Relaxed structures: I4/mmm Sr4As2O(001) on Pm-3m RbGeI3(110)

6 cells of Sr4As2O(001) on 3 of RbGeI3(110), with [010] along [1-11]; the film is strained by +4.3% and −1.7% in the plane and −0.4% along its normal. The learned potential PET-MAD placed the film on the substrate, for up to three pairs of terminations. DFT then relaxed up to 6 Å on each side of the interface, with the rest of the substrate held and the rest of the film rigid, and the same atoms of each slab alone.

The interface (36 As, 18 Ge, 54 I, 18 O, 18 Rb and 72 Sr atoms), relaxed in r2SCAN+rVV10:
216
Lattice="5.8259 8.2391 0 -11.6519 8.2391 0 0 0 61.44" pbc="T T F"
I -2.89 2.89 6.505
I -8.716 11.13 6.505
I -2.89 11.13 6.505
Ge -8.691 8.814 7.917
Ge -2.865 8.814 7.917
Ge 2.961 8.814 7.917
I -0.029 0.082 7.957
I -5.855 8.321 7.957
I -0.029 8.321 7.957
Rb 0.007 4.063 8.59
Rb -5.819 12.302 8.59
Rb 0.007 12.302 8.59
I -2.917 5.958 10.066
I 2.908 5.958 10.066
I -2.918 14.197 10.066
I -8.732 9.952 10.446
I -2.906 9.952 10.446
I 2.92 9.952 10.446
Rb 0 0 12.293
I -5.826 4.12 12.293
Ge -2.913 4.12 12.293
I 0 4.12 12.293
Ge 2.913 4.12 12.293
Rb -5.826 8.239 12.293
Rb 0 8.239 12.293
I -5.826 12.359 12.293
Ge -2.913 12.359 12.293
I -2.913 2.06 14.353
I -8.739 6.179 14.353
I -2.913 6.179 14.353
I 2.913 6.179 14.353
I -8.739 10.299 14.353
I -2.913 10.299 14.353
I 0 0 16.413
Rb -5.826 4.12 16.413
Rb 0 4.12 16.413
Ge -8.739 8.239 16.413
I -5.826 8.239 16.413
Ge -2.913 8.239 16.413
I 0 8.239 16.413
Ge 2.913 8.239 16.413
Rb -5.826 12.359 16.413
I -2.913 2.06 18.472
I -8.739 6.179 18.472
I -2.913 6.179 18.472
I 2.913 6.179 18.472
I -8.739 10.299 18.472
I -2.913 10.299 18.472
Rb 0 0 20.532
I -5.826 4.12 20.532
Ge -2.913 4.12 20.532
I 0 4.12 20.532
Ge 2.913 4.12 20.532
Rb -5.826 8.239 20.532
Rb 0 8.239 20.532
I -5.826 12.359 20.532
Ge -2.913 12.359 20.532
I -2.913 2.06 22.592
I -8.739 6.179 22.592
I -2.913 6.179 22.592
I 2.913 6.179 22.592
I -8.739 10.299 22.592
I -2.913 10.299 22.592
I 0 0 24.652
Rb -5.826 4.12 24.652
Rb 0 4.12 24.652
Ge -8.739 8.239 24.652
I -5.826 8.239 24.652
Ge -2.913 8.239 24.652
I 0 8.239 24.652
Ge 2.913 8.239 24.652
Rb -5.826 12.359 24.652
I 2.822 5.733 26.602
I -2.754 5.802 26.602
I -2.83 13.963 26.571
I -8.826 10.06 26.976
I 2.75 10.128 27.06
I -2.796 10.062 27.221
Rb -0.143 0.101 28.251
Rb 0.044 7.911 28.355
Rb -5.954 8.169 28.447
Ge -2.818 12.483 28.917
Ge 2.886 4.308 29.039
Ge -2.879 4.405 29.001
I -5.978 12.046 29.161
I -0.098 12.421 29.513
I -0.204 3.791 29.74
I -9.106 7.035 30.208
I 3.083 6.84 30.291
I -3.059 6.981 30.364
Sr -5.124 13.214 32.238
Sr -4.893 5.295 32.876
Sr -0.829 2.552 33.108
Sr 1.752 6.451 33.226
Sr -8.584 8.201 33.238
Sr -1.964 9.142 33.16
As -5.302 8.477 33.714
As 1.48 10.043 33.654
As -9.284 11.415 33.701
As -2.374 12.826 33.658
As -6.132 15.671 33.735
As -1.398 5.882 33.813
O -1.935 9.338 35.719
Sr -3.913 10.746 35.691
Sr -7.654 13.456 35.719
Sr -2.914 3.832 35.831
O 1.992 6.586 35.797
Sr 3.456 8.655 35.842
Sr -0.476 11.425 35.841
O -0.941 2.488 35.925
Sr -6.744 6.595 35.903
Sr -3.381 7.252 35.934
O -8.661 8.022 35.91
Sr 0.047 8.001 35.934
Sr -10.638 9.357 35.948
Sr -7.197 10.094 35.896
Sr 0.523 4.524 35.98
Sr -4.31 14.157 35.958
O -4.828 5.205 36.084
O -5.769 12.12 36.236
As -1.413 5.919 38.082
As -5.296 8.666 38.082
As 1.5 10.039 38.082
As -9.181 11.412 38.082
As -2.384 12.785 38.082
As -6.268 15.532 38.082
Sr -0.93 2.489 38.693
Sr -4.814 5.236 38.693
Sr 1.983 6.609 38.693
Sr -8.698 7.982 38.693
Sr -1.901 9.355 38.693
Sr -5.785 12.102 38.693
Sr -1.416 5.922 41.187
Sr -5.3 8.668 41.187
Sr 1.497 10.041 41.187
Sr -9.184 11.415 41.187
Sr -2.387 12.788 41.187
Sr -6.271 15.534 41.187
As -0.932 2.485 41.798
As -4.817 5.232 41.798
As 1.981 6.605 41.798
As -8.7 7.978 41.798
As -1.903 9.351 41.798
As -5.787 12.098 41.798
Sr -2.872 3.861 44
Sr 0.526 4.548 44.001
O -1.415 5.922 43.998
Sr -6.755 6.607 44
Sr -3.358 7.294 44.001
Sr 0.041 7.981 44
O -5.299 8.668 43.998
Sr 3.439 8.667 44.001
Sr -10.639 9.354 44
Sr -7.242 10.04 44.001
O 1.498 10.042 43.998
Sr -3.842 10.727 44
O -9.183 11.415 43.998
Sr -0.445 11.414 44.001
O -2.386 12.788 43.998
Sr -7.726 13.473 44
Sr -4.329 14.16 44.001
O -6.27 15.534 43.998
As -0.927 2.486 46.203
As -4.811 5.233 46.203
As 1.986 6.606 46.203
As -8.695 7.979 46.203
As -1.898 9.352 46.203
As -5.782 12.099 46.203
Sr -1.416 5.922 46.814
Sr -5.3 8.669 46.814
Sr 1.497 10.042 46.814
Sr -9.184 11.415 46.814
Sr -2.387 12.788 46.814
Sr -6.271 15.535 46.814
Sr -0.931 2.489 49.307
Sr -4.815 5.235 49.307
Sr 1.982 6.609 49.307
Sr -8.699 7.982 49.307
Sr -1.902 9.355 49.307
Sr -5.786 12.101 49.307
As -1.418 5.918 49.919
As -5.302 8.665 49.919
As 1.495 10.038 49.919
As -9.186 11.411 49.919
As -2.389 12.784 49.919
As -6.273 15.531 49.919
Sr -2.874 3.861 52.139
Sr -6.758 6.607 52.139
Sr 0.039 7.98 52.139
Sr -10.642 9.353 52.139
Sr -3.845 10.726 52.139
Sr -7.729 13.473 52.139
Sr 0.526 4.547 52.181
Sr -3.358 7.293 52.181
Sr 3.439 8.666 52.181
Sr -7.242 10.04 52.181
Sr -0.445 11.413 52.181
Sr -4.329 14.159 52.181
O -0.93 2.488 52.287
O -4.814 5.234 52.287
O 1.983 6.608 52.287
O -8.698 7.981 52.287
O -1.901 9.354 52.287
O -5.785 12.1 52.287
As -1.418 5.909 54.348
As -5.302 8.656 54.348
As 1.495 10.029 54.348
As -9.186 11.402 54.348
As -2.389 12.775 54.348
As -6.273 15.521 54.348
Sr -0.93 2.504 54.871
Sr -4.814 5.25 54.871
Sr 1.983 6.623 54.871
Sr -8.698 7.997 54.871
Sr -1.901 9.37 54.871
Sr -5.785 12.116 54.871

The strained slab of I4/mmm Sr4As2O(001) alone (36 As, 18 O and 72 Sr atoms), relaxed in r2SCAN+rVV10:
126
Lattice="5.8259 8.2391 0 -11.6519 8.2391 0 0 0 35.84" pbc="T T F"
Sr -0.935 2.479 7.076
Sr -4.826 5.236 7.076
Sr 1.967 6.6 7.078
Sr -8.712 7.963 7.077
Sr -1.908 9.341 7.077
Sr -5.796 12.097 7.076
As -1.429 5.901 7.575
As -5.313 8.643 7.576
As 1.482 10.016 7.577
As -9.2 11.394 7.577
As -2.402 12.769 7.575
As -6.283 15.511 7.575
O -0.943 2.471 9.634
O -4.827 5.219 9.633
O 1.969 6.591 9.637
O -8.711 7.963 9.636
O -1.914 9.338 9.634
O -5.799 12.084 9.632
Sr 0.509 4.534 9.739
Sr -3.365 7.275 9.739
Sr 3.432 8.647 9.737
Sr -7.252 10.022 9.734
Sr -0.46 11.4 9.735
Sr -4.342 14.144 9.74
Sr -2.89 3.837 9.779
Sr -6.769 6.592 9.787
Sr 0.032 7.97 9.788
Sr -10.65 9.341 9.785
Sr -3.858 10.708 9.78
Sr -7.744 13.451 9.783
As -1.428 5.903 12.004
As -5.312 8.649 12.004
As 1.485 10.022 12.004
As -9.196 11.396 12.004
As -2.399 12.769 12.004
As -6.283 15.515 12.004
Sr -0.946 2.473 12.615
Sr -4.83 5.219 12.615
Sr 1.967 6.593 12.615
Sr -8.714 7.966 12.615
Sr -1.917 9.339 12.615
Sr -5.801 12.085 12.615
Sr -1.432 5.905 15.109
Sr -5.316 8.652 15.109
Sr 1.481 10.025 15.109
Sr -9.2 11.398 15.109
Sr -2.403 12.771 15.109
Sr -6.287 15.518 15.109
As -0.948 2.469 15.72
As -4.832 5.215 15.72
As 1.965 6.589 15.72
As -8.716 7.962 15.72
As -1.919 9.335 15.72
As -5.803 12.081 15.72
Sr -2.887 3.845 17.923
Sr 0.511 4.531 17.923
O -1.431 5.906 17.92
Sr -6.771 6.591 17.923
Sr -3.373 7.277 17.923
Sr 0.026 7.964 17.923
O -5.315 8.652 17.92
Sr 3.424 8.651 17.923
Sr -10.655 9.338 17.923
Sr -7.257 10.024 17.923
O 1.482 10.025 17.92
Sr -3.858 10.711 17.923
O -9.199 11.399 17.92
Sr -0.46 11.397 17.923
O -2.402 12.772 17.92
Sr -7.742 13.457 17.923
Sr -4.344 14.143 17.923
O -6.286 15.518 17.92
As -0.943 2.47 20.125
As -4.827 5.216 20.125
As 1.97 6.59 20.125
As -8.71 7.963 20.125
As -1.914 9.336 20.125
As -5.798 12.082 20.125
Sr -1.431 5.906 20.736
Sr -5.315 8.652 20.736
Sr 1.482 10.025 20.736
Sr -9.199 11.399 20.736
Sr -2.402 12.772 20.736
Sr -6.286 15.518 20.736
Sr -0.946 2.473 23.23
Sr -4.83 5.219 23.23
Sr 1.967 6.592 23.23
Sr -8.714 7.965 23.23
Sr -1.917 9.338 23.23
Sr -5.801 12.085 23.23
As -1.434 5.902 23.841
As -5.318 8.648 23.841
As 1.479 10.022 23.841
As -9.201 11.395 23.841
As -2.404 12.768 23.841
As -6.288 15.514 23.841
Sr -2.89 3.844 26.061
Sr 0.511 4.53 26.104
Sr -6.774 6.59 26.061
Sr -3.373 7.277 26.104
Sr 0.023 7.964 26.061
Sr 3.424 8.65 26.104
Sr -10.658 9.337 26.061
Sr -7.257 10.023 26.104
Sr -3.861 10.71 26.061
Sr -0.46 11.396 26.104
Sr -7.745 13.456 26.061
Sr -4.344 14.143 26.104
O -0.946 2.472 26.209
O -4.83 5.218 26.209
O 1.967 6.591 26.209
O -8.714 7.964 26.209
O -1.917 9.338 26.209
O -5.801 12.084 26.209
As -1.433 5.893 28.27
As -5.317 8.639 28.27
As 1.48 10.012 28.27
As -9.201 11.386 28.27
As -2.404 12.759 28.27
As -6.288 15.505 28.27
Sr -0.945 2.488 28.793
Sr -4.829 5.234 28.793
Sr 1.968 6.607 28.793
Sr -8.713 7.98 28.793
Sr -1.916 9.354 28.793
Sr -5.8 12.1 28.793
